Relaxed crystal structures

Co8H (P-3m1), relaxed in r2SCAN:
{"group": "P-3m1", "cell": {"a": 2.501, "c": 16.281}, "sites": [["Co", "2d", "1/3", "2/3", 0.0674], ["Co", "2d", "1/3", "2/3", 0.8107], ["Co", "2c", 0, 0, 0.3139], ["Co", "2d", "1/3", "2/3", 0.4378], ["H", "1a", 0, 0, 0]]}
